Relaxed structures from a DFT study of these cases:
- MoOF4 adsorbed on amorphous Si3N4 with 4.3 NH2 and 4.3 NH per nm²
- the reaction MoOF4 → MoOF3* + F* (opening one of the surface's Si-N bonds) on amorphous Si3N4 with 4.3 NH2 and 4.3 NH per nm²
- the reaction N-H* + MoOF4 → N-MoOF3* + HF on amorphous Si3N4 with 4.3 NH2 and 4.3 NH per nm²
- the reaction MoOF4 → MoOF3* + F* on amorphous Si3N4 with 4.3 NH2 and 4.3 NH per nm²
- the reaction N-H* + MoOF4 → N-MoF4(OH)* on amorphous Si3N4 with 4.3 NH2 and 4.3 NH per nm²

They can include metastable forms and reference structures, such as a clean host or a free molecule. Learned potentials proposed many of the starting structures, and made any amorphous part.

A slab (F4H28MoN46OSi31), relaxed in r2SCAN+rVV10 with the first 39 atoms held:
111
Lattice="10.7284 0 0 0.5929 10.8538 0 0 0 27.5" pbc="T T F"
H 2.188 4.547 6
H 5.754 2.33 6.18
H 10.494 4.26 6.169
H 3.997 7.335 6.398
H 6.981 8.052 6.418
H 3.483 2.948 6.589
H 6.258 10.457 6.727
H 5.228 4.858 6.786
Si 1.007 4.578 6.898
H 1.956 8.568 7.009
H 10.335 1.802 7.178
N 3.734 6.919 7.282
Si 5.192 1.868 7.478
N 3.711 2.662 7.536
N 8.811 6.255 7.483
H 2.967 10.382 7.474
N 5.474 0.144 7.553
H 8.732 0.884 7.606
H 11.187 8.916 7.608
N 0.959 6.191 7.706
Si 7.428 7.49 7.714
N 8.138 0.096 7.828
Si 4.791 5.75 7.882
Si 2.231 7.385 7.867
N 10.335 8.554 8.019
N 1.193 3.546 8.276
Si 10.277 6.88 8.401
N 3.258 10.443 8.433
Si 10.619 2.415 8.501
N 6.178 6.616 8.522
Si 6.696 0.455 8.708
N 6.376 2.136 8.84
Si 2.89 3.427 8.774
Si 9.291 9.658 8.783
Si 8.696 4.95 8.914
N 7.897 8.588 8.904
N 9.094 3.269 8.985
N 3.942 4.813 9.137
N 2.371 7.853 9.543
Si 2.26 0.794 9.616
N 0.538 1.139 9.562
Si 3.486 9.262 9.63
Si 7.495 3.03 9.84
N 9.808 5.957 9.789
N 7.275 4.743 9.891
N 3.079 2.26 9.993
N 4.979 8.629 10.003
Si 6.639 8.917 10.042
Si 6.426 6.203 10.215
N 7.102 10.53 10.342
N 9.643 10.521 10.317
Si 3.931 5.098 10.821
N 3.424 10.56 10.807
Si 10.525 0.265 10.899
Si 1.963 7.082 11.106
N 7.042 7.588 11.097
N 5.012 6.292 11.235
N 2.309 5.355 11.292
N 7.787 2.464 11.461
Si 10.032 5.749 11.453
Si 8.421 10.334 11.512
Si 3.67 2.448 11.609
N 4.654 3.789 11.582
Si 4.697 7.946 11.622
N 0.963 9.676 11.604
N 11.11 7.053 11.772
N 10.529 4.117 11.852
N 3.029 8.001 12.146
N 4.741 1.265 12.232
N 10.49 1.358 12.27
Si 9.423 2.762 12.288
Si 4.373 10.707 12.265
Si 1.468 4.246 12.352
Si 10.63 8.582 12.431
N 8.952 8.859 12.377
Si 6.446 1.774 12.549
H 5.071 4.036 12.474
N 8.728 6.023 12.521
N 2.235 2.711 12.564
Si 7.909 7.505 12.552
N 5.26 9.28 12.589
Si 2.135 9.376 12.847
N 7.382 0.388 12.894
Si 1.279 1.415 13.226
H 8.579 5.314 13.232
N 2.935 10.843 13.313
H 5.746 9.118 13.465
H 7.872 10.685 13.731
N 6.182 2.825 13.864
N 8.983 3.184 13.913
H 1.106 5.939 13.9
N 0.845 8.834 13.876
N 1.503 5.002 13.986
F 4.31 5.58 14.045
N 7.003 7.613 14.026
H 6.825 3.536 14.17
H 6.318 6.885 14.2
H 8.412 2.484 14.374
H 5.313 2.797 14.372
H 9.831 3.249 14.47
H 0.865 4.472 14.58
H 0.957 8.214 14.664
N 0.808 1.931 14.809
H 7.562 7.734 14.861
H 0.137 1.32 15.262
F 3.481 3.442 15.281
H 1.602 2.043 15.431
F 2.676 7.031 15.477
Mo 3.29 5.279 15.577
F 1.86 4.878 16.693
O 4.496 5.487 16.711

A slab (F4H28MoN46OSi31), relaxed in r2SCAN+rVV10 with the first 39 atoms held:
111
Lattice="10.7284 0 0 0.5929 10.8538 0 0 0 27.5" pbc="T T F"
H 2.188 4.547 6
H 5.754 2.33 6.18
H 10.494 4.26 6.169
H 3.997 7.335 6.398
H 6.981 8.052 6.418
H 3.483 2.948 6.589
H 6.258 10.457 6.727
H 5.228 4.858 6.786
Si 1.007 4.578 6.898
H 1.956 8.568 7.009
H 10.335 1.802 7.178
N 3.734 6.919 7.282
Si 5.192 1.868 7.478
N 3.711 2.662 7.536
N 8.811 6.255 7.483
H 2.967 10.382 7.474
N 5.474 0.144 7.553
H 8.732 0.884 7.606
H 11.187 8.916 7.608
N 0.959 6.191 7.706
Si 7.428 7.49 7.714
N 8.138 0.096 7.828
Si 4.791 5.75 7.882
Si 2.231 7.385 7.867
N 10.335 8.554 8.019
N 1.193 3.546 8.276
Si 10.277 6.88 8.401
N 3.258 10.443 8.433
Si 10.619 2.415 8.501
N 6.178 6.616 8.522
Si 6.696 0.455 8.708
N 6.376 2.136 8.84
Si 2.89 3.427 8.774
Si 9.291 9.658 8.783
Si 8.696 4.95 8.914
N 7.897 8.588 8.904
N 9.094 3.269 8.985
N 3.942 4.813 9.137
N 2.371 7.853 9.543
Si 2.26 0.794 9.615
N 0.539 1.139 9.562
Si 3.486 9.262 9.631
Si 7.495 3.03 9.84
N 9.808 5.957 9.789
N 7.275 4.743 9.891
N 3.079 2.26 9.993
N 4.979 8.629 10.003
Si 6.639 8.917 10.042
Si 6.426 6.203 10.215
N 7.102 10.53 10.342
N 9.643 10.52 10.317
Si 3.931 5.098 10.821
N 3.424 10.56 10.807
Si 10.525 0.265 10.899
Si 1.963 7.082 11.106
N 7.041 7.588 11.097
N 5.012 6.291 11.235
N 2.309 5.355 11.292
N 7.787 2.464 11.461
Si 10.032 5.749 11.453
Si 8.421 10.335 11.512
Si 3.67 2.448 11.609
N 4.654 3.789 11.582
Si 4.698 7.946 11.621
N 0.963 9.676 11.604
N 11.111 7.052 11.772
N 10.529 4.117 11.852
N 3.03 8.001 12.146
N 4.741 1.265 12.233
N 10.49 1.358 12.27
Si 9.423 2.762 12.287
Si 4.373 10.707 12.266
Si 1.467 4.246 12.352
Si 10.63 8.582 12.431
N 8.952 8.859 12.376
Si 6.446 1.774 12.549
H 5.071 4.035 12.473
N 8.728 6.024 12.521
N 2.235 2.711 12.564
Si 7.908 7.506 12.552
N 5.26 9.28 12.589
Si 2.135 9.375 12.848
N 7.382 0.388 12.895
Si 1.279 1.415 13.226
H 8.576 5.314 13.231
N 2.935 10.843 13.313
H 5.748 9.119 13.465
H 7.871 10.684 13.73
N 6.181 2.826 13.864
N 8.982 3.183 13.913
H 1.109 5.941 13.899
N 0.845 8.834 13.877
N 1.504 5.002 13.985
F 4.31 5.576 14.045
N 7.004 7.615 14.027
H 6.827 3.533 14.173
H 6.32 6.887 14.203
H 8.415 2.48 14.374
H 5.312 2.796 14.373
H 9.831 3.251 14.47
H 0.865 4.475 14.582
H 0.957 8.214 14.664
N 0.807 1.932 14.809
H 7.563 7.74 14.861
H 0.134 1.324 15.26
F 3.481 3.442 15.284
H 1.6 2.042 15.431
F 2.675 7.032 15.473
Mo 3.289 5.279 15.577
F 1.856 4.879 16.69
O 4.493 5.492 16.712

A slab (F4H28MoN46OSi31), relaxed in r2SCAN+rVV10 with the first 39 atoms held:
111
Lattice="10.7284 0 0 0.5929 10.8538 0 0 0 27.5" pbc="T T F"
H 2.188 4.547 6
H 5.754 2.33 6.18
H 10.494 4.26 6.169
H 3.997 7.335 6.398
H 6.981 8.052 6.418
H 3.483 2.948 6.589
H 6.258 10.457 6.727
H 5.228 4.858 6.786
Si 1.007 4.578 6.898
H 1.956 8.568 7.009
H 10.335 1.802 7.178
N 3.734 6.919 7.282
Si 5.192 1.868 7.478
N 3.711 2.662 7.536
N 8.811 6.255 7.483
H 2.967 10.382 7.474
N 5.474 0.144 7.553
H 8.732 0.884 7.606
H 11.187 8.916 7.608
N 0.959 6.191 7.706
Si 7.428 7.49 7.714
N 8.138 0.096 7.828
Si 4.791 5.75 7.882
Si 2.231 7.385 7.867
N 10.335 8.554 8.019
N 1.193 3.546 8.276
Si 10.277 6.88 8.401
N 3.258 10.443 8.433
Si 10.619 2.415 8.501
N 6.178 6.616 8.522
Si 6.696 0.455 8.708
N 6.376 2.136 8.84
Si 2.89 3.427 8.774
Si 9.291 9.658 8.783
Si 8.696 4.95 8.914
N 7.897 8.588 8.904
N 9.094 3.269 8.985
N 3.942 4.813 9.137
N 2.371 7.853 9.543
Si 2.263 0.804 9.605
N 0.546 1.157 9.565
Si 3.484 9.261 9.673
Si 7.49 3.036 9.842
N 9.788 5.97 9.79
N 7.275 4.751 9.892
N 3.079 2.269 9.994
Si 6.624 8.925 10.037
N 4.981 8.672 10.127
Si 6.398 6.197 10.208
N 7.113 10.536 10.338
N 9.665 10.554 10.285
Si 3.902 5.078 10.807
N 3.399 10.587 10.815
Si 10.536 0.292 10.9
N 4.969 6.274 11.115
Si 2.004 7.101 11.113
N 6.931 7.63 11.204
N 2.304 5.369 11.3
Si 10.061 5.767 11.449
N 7.764 2.48 11.47
Si 8.451 10.358 11.468
Si 3.632 2.46 11.621
N 4.627 3.792 11.611
N 0.977 9.718 11.626
N 0.4 7.084 11.711
N 10.528 4.136 11.84
Si 4.794 7.86 11.787
N 3.056 8.059 12.142
N 4.712 1.263 12.223
N 10.442 1.381 12.275
Si 9.414 2.81 12.281
N 8.995 8.88 12.273
Si 4.284 10.757 12.29
Si 1.459 4.296 12.416
Si 10.662 8.587 12.384
Si 6.415 1.773 12.537
H 5.027 4.052 12.507
N 8.74 6.055 12.523
Si 7.984 7.55 12.532
N 2.201 2.714 12.573
H 6.194 9.706 12.746
N 7.281 0.32 12.845
N 5.237 9.343 12.799
Si 2.123 9.37 12.895
Si 1.229 1.44 13.234
H 8.628 5.344 13.242
N 2.29 0.021 13.328
F 5.078 7.068 13.432
H 8.06 10.83 13.773
N 6.189 2.806 13.868
N 8.984 3.283 13.897
N 0.81 8.797 13.875
N 1.477 5.078 13.951
H 2.141 5.833 14.064
H 6.837 3.519 14.155
N 7.356 7.809 14.196
H 8.482 2.593 14.444
H 9.825 3.518 14.417
H 5.404 2.676 14.485
H 0.927 8.067 14.563
H 7.289 6.918 14.685
H 8.063 8.357 14.684
N 0.753 1.905 14.827
H 1.472 4.486 14.77
Mo 5.268 8.534 14.934
O 3.606 8.707 14.899
F 6.109 10.243 14.931
H 10.7 1.379 15.199
H 1.512 1.835 15.496
F 5.46 6.825 15.721
F 5.527 8.943 16.74

A slab (F4H28MoN46OSi31), relaxed in r2SCAN+rVV10 with the first 39 atoms held:
111
Lattice="10.7284 0 0 0.5929 10.8538 0 0 0 27.5" pbc="T T F"
H 2.188 4.547 6
H 5.754 2.33 6.18
H 10.494 4.26 6.169
H 3.997 7.335 6.398
H 6.981 8.052 6.418
H 3.483 2.948 6.589
H 6.258 10.457 6.727
H 5.228 4.858 6.786
Si 1.007 4.578 6.898
H 1.956 8.568 7.009
H 10.335 1.802 7.178
N 3.734 6.919 7.282
Si 5.192 1.868 7.478
N 3.711 2.662 7.536
N 8.811 6.255 7.483
H 2.967 10.382 7.474
N 5.474 0.144 7.553
H 8.732 0.884 7.606
H 11.187 8.916 7.608
N 0.959 6.191 7.706
Si 7.428 7.49 7.714
N 8.138 0.096 7.828
Si 4.791 5.75 7.882
Si 2.231 7.385 7.867
N 10.335 8.554 8.019
N 1.193 3.546 8.276
Si 10.277 6.88 8.401
N 3.258 10.443 8.433
Si 10.619 2.415 8.501
N 6.178 6.616 8.522
Si 6.696 0.455 8.708
N 6.376 2.136 8.84
Si 2.89 3.427 8.774
Si 9.291 9.658 8.783
Si 8.696 4.95 8.914
N 7.897 8.588 8.904
N 9.094 3.269 8.985
N 3.942 4.813 9.137
N 2.371 7.853 9.543
Si 2.235 0.796 9.617
N 0.52 1.115 9.6
Si 3.475 9.265 9.625
Si 7.5 3.031 9.837
N 9.799 5.961 9.783
N 7.268 4.74 9.882
N 3.071 2.255 9.991
N 4.977 8.665 9.996
Si 6.64 8.919 10.03
Si 6.402 6.188 10.208
N 7.134 10.534 10.326
N 9.729 10.425 10.363
Si 3.9 5.11 10.819
N 3.348 10.542 10.818
Si 10.555 0.241 11.027
Si 1.969 7.093 11.104
N 6.976 7.585 11.095
N 4.984 6.298 11.226
N 2.282 5.379 11.266
N 7.815 2.464 11.448
Si 10.031 5.739 11.442
Si 8.421 10.339 11.503
Si 3.667 2.476 11.605
N 4.648 3.816 11.572
Si 4.72 7.957 11.609
N 11.099 7.083 11.711
N 10.545 4.139 11.847
N 3.033 8.025 12.128
N 0.862 9.696 12.117
N 4.778 1.286 12.167
Si 4.398 10.745 12.226
N 10.527 1.407 12.301
Si 9.457 2.801 12.293
N 8.839 8.85 12.311
Si 1.485 4.311 12.428
Si 10.468 8.477 12.43
Si 6.476 1.791 12.53
H 5.085 4.036 12.463
N 8.696 6.022 12.478
Si 7.841 7.483 12.548
N 2.261 2.755 12.579
N 5.241 9.301 12.592
N 7.402 0.4 12.884
Si 2.296 9.374 13.007
N 2.425 0.082 13.293
Si 1.322 1.475 13.258
H 8.642 5.382 13.264
H 5.787 9.16 13.436
H 7.958 10.728 13.746
N 6.194 2.89 13.805
N 9.013 3.206 13.921
N 1.626 5.034 13.965
F 10.511 8.033 14.022
H 1.365 5.993 14.138
N 7.004 7.612 14.051
H 6.95 3.432 14.197
H 6.403 6.846 14.33
H 8.642 2.419 14.444
H 5.414 2.748 14.427
H 9.845 3.503 14.426
N 2.06 8.897 14.701
N 0.86 1.933 14.847
H 1.434 4.472 14.781
H 7.613 7.845 14.831
H 2.918 9.158 15.189
H 0.143 1.345 15.258
F 10.593 10.37 15.406
H 1.637 1.981 15.495
Mo 0.651 8.736 16.009
F 0.837 6.878 16.21
F 9.567 8.382 16.421
O 1.432 9.246 17.384

A slab (F4H28MoN46OSi31), relaxed in r2SCAN+rVV10 with the first 39 atoms held:
111
Lattice="10.7284 0 0 0.5929 10.8538 0 0 0 27.5" pbc="T T F"
H 2.188 4.547 6
H 5.754 2.33 6.18
H 10.494 4.26 6.169
H 3.997 7.335 6.398
H 6.981 8.052 6.418
H 3.483 2.948 6.589
H 6.258 10.457 6.727
H 5.228 4.858 6.786
Si 1.007 4.578 6.898
H 1.956 8.568 7.009
H 10.335 1.802 7.178
N 3.734 6.919 7.282
Si 5.192 1.868 7.478
N 3.711 2.662 7.536
N 8.811 6.255 7.483
H 2.967 10.382 7.474
N 5.474 0.144 7.553
H 8.732 0.884 7.606
H 11.187 8.916 7.608
N 0.959 6.191 7.706
Si 7.428 7.49 7.714
N 8.138 0.096 7.828
Si 4.791 5.75 7.882
Si 2.231 7.385 7.867
N 10.335 8.554 8.019
N 1.193 3.546 8.276
Si 10.277 6.88 8.401
N 3.258 10.443 8.433
Si 10.619 2.415 8.501
N 6.178 6.616 8.522
Si 6.696 0.455 8.708
N 6.376 2.136 8.84
Si 2.89 3.427 8.774
Si 9.291 9.658 8.783
Si 8.696 4.95 8.914
N 7.897 8.588 8.904
N 9.094 3.269 8.985
N 3.942 4.813 9.137
N 2.371 7.853 9.543
Si 2.255 0.792 9.618
N 0.534 1.136 9.564
Si 3.487 9.261 9.627
Si 7.494 3.032 9.841
N 9.805 5.946 9.783
N 7.273 4.743 9.888
N 3.077 2.255 9.991
N 4.981 8.629 9.997
Si 6.64 8.922 10.04
Si 6.43 6.205 10.218
N 7.105 10.534 10.347
N 9.649 10.503 10.324
Si 3.931 5.093 10.823
N 3.408 10.551 10.815
Si 10.513 0.286 10.91
Si 1.968 7.06 11.085
N 7.034 7.6 11.105
N 5.017 6.285 11.249
N 2.31 5.346 11.285
N 7.779 2.47 11.462
Si 10.033 5.749 11.451
Si 8.421 10.331 11.521
Si 3.653 2.449 11.614
N 4.644 3.786 11.587
Si 4.71 7.947 11.613
N 11.099 7.08 11.682
N 0.939 9.717 11.683
N 10.525 4.129 11.876
N 3.032 7.986 12.133
N 4.729 1.265 12.238
N 10.475 1.376 12.271
Si 9.419 2.782 12.295
Si 4.362 10.707 12.275
Si 1.461 4.278 12.407
Si 10.624 8.555 12.392
N 8.958 8.863 12.398
Si 6.44 1.772 12.544
H 5.11 3.995 12.466
N 8.72 6.029 12.507
N 2.228 2.708 12.569
Si 7.906 7.51 12.564
N 5.24 9.279 12.598
Si 2.157 9.352 12.836
N 7.363 0.38 12.893
Si 1.265 1.425 13.232
H 8.634 5.37 13.273
N 2.915 10.83 13.328
H 5.781 9.127 13.444
N 6.173 2.877 13.824
H 7.99 10.744 13.774
N 8.98 3.17 13.931
N 1.487 5.138 13.913
N 0.921 8.576 13.894
N 6.989 7.62 14.025
H 2.39 5.532 14.149
H 1.172 7.602 14.093
H 6.93 3.426 14.205
H 6.318 6.88 14.194
H 8.569 2.381 14.421
H 5.419 2.701 14.469
H 9.823 3.4 14.45
H 1.141 4.635 14.721
N 0.794 1.931 14.812
H 7.569 7.726 14.848
F 10.073 10.508 15.147
H 10.765 1.387 15.206
H 1.563 1.903 15.472
F 9.523 7.959 15.482
Mo 10.903 9.092 16.061
F 1.719 10.109 16.155
F 1.184 7.579 16.438
O 10.287 9.412 17.579

A slab (H28N46Si31), relaxed in r2SCAN+rVV10 with the first 39 atoms held:
105
Lattice="10.7284 0 0 0.5929 10.8538 0 0 0 27.5" pbc="T T F"
H 2.188 4.547 6
H 5.754 2.33 6.18
H 10.494 4.261 6.169
H 3.997 7.335 6.398
H 6.981 8.052 6.417
H 3.483 2.948 6.589
H 6.258 10.457 6.727
H 5.228 4.859 6.786
Si 1.007 4.577 6.898
H 1.956 8.568 7.009
H 10.335 1.802 7.178
N 3.734 6.919 7.282
Si 5.192 1.868 7.478
N 3.711 2.662 7.536
N 8.811 6.255 7.483
H 2.967 10.382 7.474
N 5.474 0.144 7.553
H 8.732 0.884 7.605
H 11.187 8.916 7.608
N 0.959 6.191 7.706
Si 7.428 7.49 7.714
N 8.138 0.096 7.828
Si 4.791 5.75 7.882
Si 2.231 7.385 7.867
N 10.335 8.554 8.019
N 1.193 3.546 8.275
Si 10.277 6.88 8.401
N 3.258 10.443 8.433
Si 10.619 2.415 8.501
N 6.178 6.616 8.522
Si 6.697 0.455 8.707
N 6.376 2.136 8.839
Si 2.889 3.427 8.774
Si 9.291 9.658 8.783
Si 8.696 4.95 8.914
N 7.897 8.588 8.904
N 9.094 3.269 8.985
N 3.942 4.813 9.137
N 2.371 7.853 9.543
Si 2.261 0.795 9.617
N 0.538 1.134 9.558
Si 3.486 9.26 9.628
Si 7.498 3.029 9.837
N 9.798 5.967 9.785
N 7.274 4.739 9.891
N 3.067 2.266 10.007
N 4.98 8.624 9.998
Si 6.639 8.916 10.039
Si 6.424 6.198 10.215
N 7.101 10.53 10.344
N 9.645 10.518 10.316
Si 3.917 5.095 10.824
N 3.429 10.558 10.805
Si 10.525 0.267 10.897
Si 1.964 7.065 11.101
N 7.038 7.588 11.096
N 5.013 6.282 11.247
N 2.292 5.341 11.27
Si 10.036 5.744 11.443
N 7.791 2.458 11.457
Si 8.424 10.338 11.511
Si 3.646 2.451 11.635
N 4.626 3.793 11.604
Si 4.702 7.942 11.613
N 0.966 9.681 11.611
N 10.528 4.112 11.799
N 11.111 7.051 11.762
N 3.035 7.988 12.145
N 4.742 1.272 12.245
N 10.483 1.357 12.265
Si 9.441 2.777 12.273
Si 4.383 10.704 12.259
Si 1.445 4.258 12.396
Si 10.637 8.575 12.423
N 8.958 8.862 12.376
Si 6.454 1.777 12.538
H 5.1 4.014 12.475
N 8.723 6.018 12.505
Si 7.921 7.505 12.539
N 2.222 2.702 12.614
N 5.269 9.276 12.581
Si 2.148 9.366 12.838
N 7.386 0.39 12.9
Si 1.264 1.386 13.241
H 8.603 5.331 13.241
N 2.953 10.826 13.312
H 5.758 9.113 13.455
H 7.841 10.666 13.717
N 6.212 2.893 13.816
N 9.046 3.23 13.906
N 0.861 8.813 13.875
N 1.394 4.953 13.976
H 1.399 5.962 14.03
N 7.036 7.626 14.034
H 6.988 3.43 14.175
H 6.411 6.857 14.246
H 9.887 3.575 14.366
H 8.696 2.463 14.469
H 5.466 2.735 14.474
H 0.953 8.152 14.632
H 2.011 4.553 14.665
H 7.629 7.781 14.839
N 0.752 1.727 14.851
H 10.673 1.185 15.131
H 1.48 1.57 15.538

A slab (F4H28MoN46OSi31), relaxed in r2SCAN+rVV10 with the first 39 atoms held:
111
Lattice="10.7284 0 0 0.5929 10.8538 0 0 0 27.5" pbc="T T F"
H 2.188 4.547 6
H 5.754 2.33 6.18
H 10.494 4.26 6.169
H 3.997 7.335 6.398
H 6.981 8.052 6.418
H 3.483 2.948 6.589
H 6.258 10.457 6.727
H 5.228 4.858 6.786
Si 1.007 4.578 6.898
H 1.956 8.568 7.009
H 10.335 1.802 7.178
N 3.734 6.919 7.282
Si 5.192 1.868 7.478
N 3.711 2.662 7.536
N 8.811 6.255 7.483
H 2.967 10.382 7.474
N 5.474 0.144 7.553
H 8.732 0.884 7.606
H 11.187 8.916 7.608
N 0.959 6.191 7.706
Si 7.428 7.49 7.714
N 8.138 0.096 7.828
Si 4.791 5.75 7.882
Si 2.231 7.385 7.867
N 10.335 8.554 8.019
N 1.193 3.546 8.275
Si 10.277 6.88 8.401
N 3.258 10.443 8.433
Si 10.619 2.415 8.501
N 6.178 6.616 8.522
Si 6.696 0.455 8.708
N 6.376 2.136 8.839
Si 2.89 3.427 8.774
Si 9.291 9.658 8.783
Si 8.696 4.95 8.914
N 7.897 8.588 8.904
N 9.094 3.269 8.985
N 3.942 4.813 9.137
N 2.371 7.853 9.543
Si 2.217 0.796 9.613
N 0.503 1.108 9.602
Si 3.47 9.266 9.634
Si 7.502 3.03 9.832
N 9.81 5.966 9.793
N 7.269 4.738 9.877
N 3.053 2.257 9.992
N 4.981 8.686 10.005
Si 6.643 8.92 10.022
Si 6.405 6.187 10.199
N 7.134 10.533 10.324
N 9.724 10.392 10.386
Si 3.896 5.123 10.818
N 3.319 10.547 10.824
Si 10.546 0.221 11.045
Si 1.952 7.112 11.118
N 6.997 7.578 11.059
N 4.992 6.302 11.212
N 2.281 5.396 11.296
N 7.816 2.469 11.444
Si 10.029 5.758 11.46
Si 8.404 10.32 11.52
Si 3.653 2.484 11.602
N 4.63 3.826 11.574
Si 4.745 7.959 11.608
N 11.088 7.104 11.787
N 10.533 4.143 11.859
N 3.057 8.036 12.083
N 4.768 1.296 12.151
N 0.841 9.699 12.19
Si 4.391 10.757 12.219
N 10.524 1.408 12.301
Si 9.45 2.795 12.292
Si 1.46 4.314 12.426
N 8.795 8.838 12.374
Si 6.471 1.796 12.515
H 5.089 4.027 12.46
N 8.688 6.015 12.487
N 2.251 2.763 12.588
Si 7.789 7.453 12.551
Si 10.443 8.478 12.573
N 5.273 9.322 12.578
N 7.393 0.411 12.885
Si 2.332 9.364 12.982
H 8.596 5.339 13.237
N 2.429 0.073 13.312
Si 1.32 1.464 13.264
H 5.502 9.151 13.548
H 7.843 10.718 13.725
N 6.179 2.916 13.78
N 9.002 3.183 13.926
N 6.767 7.321 13.925
N 1.428 5.125 13.964
H 2.138 5.835 14.098
H 6.976 3.381 14.195
H 6.512 6.383 14.201
H 8.676 2.374 14.449
H 5.456 2.69 14.446
H 9.814 3.529 14.428
N 10.409 8.173 14.36
F 2.206 8.652 14.408
H 10.747 7.24 14.625
H 6.982 7.886 14.735
H 1.423 4.498 14.761
N 0.847 1.913 14.854
H 10.75 1.446 15.212
F 8.045 9.389 15.289
H 1.585 1.773 15.535
F 8.974 0.364 15.644
Mo 9.903 9.341 15.747
F 0.875 10.006 16.143
O 9.734 8.434 17.128

A slab (F3H27MoN46OSi31), relaxed in r2SCAN+rVV10 with the first 39 atoms held:
109
Lattice="10.7284 0 0 0.5929 10.8538 0 0 0 27.5" pbc="T T F"
H 2.188 4.547 6
H 5.754 2.33 6.18
H 10.494 4.26 6.169
H 3.997 7.335 6.398
H 6.981 8.052 6.418
H 3.483 2.948 6.589
H 6.258 10.457 6.727
H 5.228 4.858 6.786
Si 1.007 4.578 6.898
H 1.956 8.568 7.009
H 10.335 1.802 7.178
N 3.734 6.919 7.282
Si 5.192 1.868 7.478
N 3.711 2.662 7.536
N 8.811 6.255 7.483
H 2.967 10.382 7.474
N 5.474 0.144 7.553
H 8.732 0.884 7.606
H 11.187 8.916 7.608
N 0.959 6.191 7.706
Si 7.428 7.49 7.714
N 8.138 0.096 7.828
Si 4.791 5.75 7.882
Si 2.231 7.385 7.867
N 10.335 8.554 8.019
N 1.193 3.546 8.276
Si 10.277 6.88 8.401
N 3.258 10.443 8.433
Si 10.619 2.415 8.501
N 6.178 6.616 8.522
Si 6.696 0.455 8.708
N 6.376 2.136 8.84
Si 2.89 3.427 8.774
Si 9.291 9.658 8.783
Si 8.696 4.95 8.914
N 7.897 8.588 8.904
N 9.094 3.269 8.985
N 3.942 4.813 9.137
N 2.371 7.853 9.543
Si 2.256 0.793 9.618
N 0.534 1.134 9.56
Si 3.489 9.263 9.629
Si 7.495 3.03 9.844
N 9.805 5.961 9.787
N 7.276 4.742 9.892
N 3.059 2.269 10.012
N 4.98 8.627 10.002
Si 6.639 8.915 10.043
Si 6.426 6.203 10.216
N 7.101 10.529 10.343
N 9.642 10.511 10.322
Si 3.933 5.097 10.819
N 3.423 10.558 10.806
Si 10.522 0.263 10.903
Si 1.961 7.083 11.096
N 7.045 7.586 11.096
N 2.296 5.347 11.248
N 5.011 6.291 11.238
Si 10.022 5.757 11.449
N 7.788 2.464 11.464
Si 8.417 10.33 11.517
Si 3.668 2.454 11.627
N 4.65 3.795 11.595
Si 4.696 7.945 11.621
N 0.958 9.675 11.619
N 10.522 4.119 11.829
N 11.11 7.052 11.773
N 3.027 7.992 12.145
N 4.739 1.267 12.237
N 10.494 1.367 12.265
Si 9.418 2.763 12.293
Si 1.445 4.24 12.305
Si 4.376 10.707 12.263
Si 10.627 8.579 12.443
N 8.948 8.854 12.391
H 5.03 4.062 12.499
N 8.728 6.023 12.524
Si 6.446 1.779 12.562
N 2.243 2.736 12.622
Si 7.9 7.5 12.56
N 5.26 9.279 12.586
N 7.379 0.386 12.894
Si 2.141 9.372 12.85
Si 1.27 1.407 13.25
H 8.582 5.305 13.228
N 2.94 10.842 13.307
H 5.73 9.112 13.47
H 1.127 6.083 13.747
H 7.888 10.697 13.741
N 6.206 2.82 13.881
N 9.005 3.244 13.902
N 1.518 5.141 13.856
N 0.86 8.812 13.883
N 6.974 7.586 14.02
H 6.824 3.58 14.113
F 4.259 5.29 14.172
H 6.281 6.86 14.175
H 8.445 2.583 14.427
H 5.337 2.844 14.393
H 9.852 3.407 14.441
H 0.947 8.237 14.708
N 0.754 1.85 14.817
H 7.509 7.709 14.87
H 10.71 1.318 15.193
Mo 2.728 4.954 15.271
H 1.467 1.945 15.529
F 3.784 3.443 15.704
O 2.8 6.419 16.058
F 1.557 4.135 16.488
